Relaxed crystal structures

Mn13Ge2 (P-3m1), relaxed in r2SCAN:
{"group": "P-3m1", "cell": {"a": 4.358, "c": 13.431}, "sites": [["Mn", "1a", 0, 0, 0], ["Mn", "2d", "1/3", "2/3", 0.0672], ["Mn", "2d", "1/3", "2/3", 0.8718], ["Mn", "2c", 0, 0, 0.1984], ["Ge", "2d", "1/3", "2/3", 0.2677], ["Mn", "2d", "1/3", "2/3", 0.6654], ["Mn", "2c", 0, 0, 0.4028], ["Mn", "2d", "1/3", "2/3", 0.4683]]}
